Relaxed structures: I4/mmm In(101) on I4/mcm CoSn2(101)

12 cells of In(101) on 4 of CoSn2(101), with [010] along [010]; the film is strained by −4.0% and −4.9% in the plane and +6.8% along its normal. The learned potential PET-MAD placed the film on the substrate, for up to three pairs of terminations. DFT then relaxed up to 6 Å on each side of the interface, with the rest of the substrate held and the rest of the film rigid, and the same atoms of each slab alone.

The interface (Co24In60Sn48), relaxed in r2SCAN+rVV10:
132
Lattice="-3.7989 5.013 0 -13.2304 -10.0261 0 0 0 38.4" pbc="T T F"
Sn -13.252 -4.442 6.682
Sn -8.045 -4.442 6.682
Sn -6.637 0.571 6.682
Sn -1.43 0.571 6.682
Sn -10.935 -6.743 7.165
Co -15.844 -4.189 7.24
Co -10.637 -4.189 7.24
Sn -9.527 -1.73 7.165
Sn -4.319 -1.73 7.165
Co -9.229 0.824 7.24
Co -4.021 0.824 7.24
Sn -2.911 3.283 7.165
Sn -13.46 -7.481 8.664
Sn -12.052 -2.468 8.664
Sn -6.845 -2.468 8.664
Sn -5.437 2.545 8.664
Co -12.127 -5.228 9.142
Co -6.92 -5.228 9.142
Co -5.512 -0.215 9.142
Co -0.305 -0.215 9.142
Sn -14.698 -4.584 9.445
Sn -9.491 -4.584 9.445
Sn -8.083 0.428 9.445
Sn -2.876 0.429 9.445
Sn -10.909 -6.959 10.739
Sn -9.501 -1.945 10.739
Sn -4.293 -1.945 10.739
Sn -2.885 3.068 10.739
Co -13.519 -6.297 11.136
Co -8.312 -6.297 11.136
Co -6.904 -1.284 11.136
Co -1.697 -1.284 11.136
Sn -13.572 -8.96 11.438
Sn -12.163 -3.946 11.438
Sn -6.956 -3.946 11.438
Sn -5.548 1.067 11.438
Sn -14.845 -4.68 12.824
Sn -9.627 -4.668 12.825
Sn -8.225 0.34 12.834
Sn -3.021 0.327 12.834
Co -9.706 -7.343 13.134
Co -6.889 2.664 13.146
Co -14.92 -7.354 13.152
Co -8.288 -2.332 13.152
Sn -12.303 -6.68 13.498
Sn -10.888 -1.657 13.502
Sn -5.677 -1.68 13.516
Sn -4.277 3.319 13.508
Sn -13.711 -9.064 14.806
Sn -12.325 -4.03 14.806
Sn -7.108 -4.046 14.88
Sn -5.687 0.953 14.886
Co -11.102 -8.391 15.14
Co -9.686 -3.373 15.151
Co -8.266 1.619 15.189
Co -3.065 1.6 15.193
Sn -14.924 -6.139 15.585
Sn -9.801 -6.109 15.567
Sn -8.368 -1.083 15.594
Sn -3.124 -1.1 15.598
Co -12.53 -9.489 17.032
Co -11.183 -4.454 17.044
Sn -11.032 -1.82 16.985
Sn -5.782 -1.822 16.963
Sn -4.327 3.201 16.955
Sn -12.36 -6.86 17.084
Co -5.941 -4.477 17.186
Co -4.468 0.555 17.207
Sn -13.781 -3.97 17.558
Sn -8.681 -3.939 17.601
Sn -1.845 1.13 17.607
Sn -7.161 1.153 17.635
In -3.627 -1.156 19.127
In -8.789 -1.101 19.129
In -16.074 -5.138 19.484
In -6.508 -3.448 19.642
In -12.857 -1.874 19.609
In -11.147 -4.551 19.651
In -4.727 1.668 19.701
In -14.847 -7.684 20.388
In -11.872 -7.321 20.653
In -6.322 -0.712 20.977
In -1.463 -0.699 21.172
In -13.702 -4.661 21.472
In -10.391 -1.915 21.492
In -7.787 1.853 21.476
In -8.569 -4.483 21.663
In -2.502 1.373 23.142
In -9.781 -6.957 23.242
In -16.125 -5.348 23.32
In -13.068 -7.159 23.441
In -11.283 -4.139 23.424
In -7.893 -1.828 23.433
In -6.037 -4.396 23.477
In -4.585 -0.902 23.477
In -5.42 2.374 23.455
In -11.951 -8.438 26.129
In -13.851 -5.931 26.129
In -10.696 -5.513 26.129
In -7.541 -5.095 26.129
In -12.595 -3.007 26.129
In -9.441 -2.589 26.129
In -6.286 -2.171 26.129
In -3.131 -1.753 26.129
In -8.185 0.335 26.129
In -5.03 0.753 26.129
In -1.876 1.171 26.129
In -3.775 3.677 26.129
In -13.398 -9.541 28.967
In -15.298 -7.035 28.967
In -12.143 -6.617 28.967
In -8.988 -6.199 28.967
In -14.043 -4.111 28.967
In -10.888 -3.693 28.967
In -7.733 -3.275 28.967
In -4.578 -2.857 28.967
In -9.632 -0.769 28.967
In -6.478 -0.351 28.967
In -3.323 0.067 28.967
In -5.222 2.573 28.967
In -13.598 -7.717 31.801
In -10.443 -7.299 31.801
In -15.498 -5.21 31.801
In -12.343 -4.793 31.801
In -9.188 -4.375 31.801
In -6.033 -3.957 31.801
In -11.087 -1.868 31.801
In -7.933 -1.451 31.801
In -4.778 -1.033 31.801
In -1.623 -0.615 31.801
In -6.677 1.474 31.801
In -3.522 1.891 31.801

The strained slab of I4/mmm In(101) alone (In60), relaxed in r2SCAN+rVV10:
60
Lattice="-3.7989 5.013 0 -13.2304 -10.0261 0 0 0 25.6" pbc="T T F"
In -13.284 -9.499 7.203
In -15.184 -6.992 7.203
In -12.029 -6.575 7.203
In -8.874 -6.157 7.203
In -13.928 -4.068 7.203
In -10.774 -3.651 7.203
In -7.619 -3.233 7.203
In -4.464 -2.815 7.203
In -9.518 -0.726 7.203
In -6.363 -0.308 7.203
In -3.209 0.109 7.203
In -5.108 2.616 7.203
In -13.468 -7.666 9.991
In -10.313 -7.248 9.991
In -15.367 -5.159 9.991
In -12.212 -4.742 9.991
In -9.058 -4.324 9.991
In -5.903 -3.906 9.991
In -10.957 -1.817 9.991
In -7.802 -1.4 9.991
In -4.648 -0.982 9.991
In -1.493 -0.564 9.991
In -6.547 1.525 9.991
In -3.392 1.942 9.991
In -11.78 -8.356 12.799
In -13.68 -5.85 12.799
In -10.525 -5.432 12.799
In -7.37 -5.014 12.799
In -12.424 -2.926 12.799
In -9.269 -2.508 12.799
In -6.115 -2.09 12.799
In -2.96 -1.672 12.799
In -8.014 0.416 12.799
In -4.859 0.834 12.799
In -1.704 1.252 12.799
In -3.604 3.759 12.799
In -13.227 -9.46 15.638
In -15.127 -6.954 15.638
In -11.972 -6.536 15.638
In -8.817 -6.118 15.638
In -13.871 -4.029 15.638
In -10.716 -3.612 15.638
In -7.562 -3.194 15.638
In -4.407 -2.776 15.638
In -9.461 -0.687 15.638
In -6.306 -0.27 15.638
In -3.152 0.148 15.638
In -5.051 2.654 15.638
In -13.427 -7.636 18.471
In -10.272 -7.218 18.471
In -15.326 -5.129 18.471
In -12.172 -4.711 18.471
In -9.017 -4.294 18.471
In -5.862 -3.876 18.471
In -10.916 -1.787 18.471
In -7.761 -1.369 18.471
In -4.607 -0.952 18.471
In -1.452 -0.534 18.471
In -6.506 1.555 18.471
In -3.351 1.973 18.471
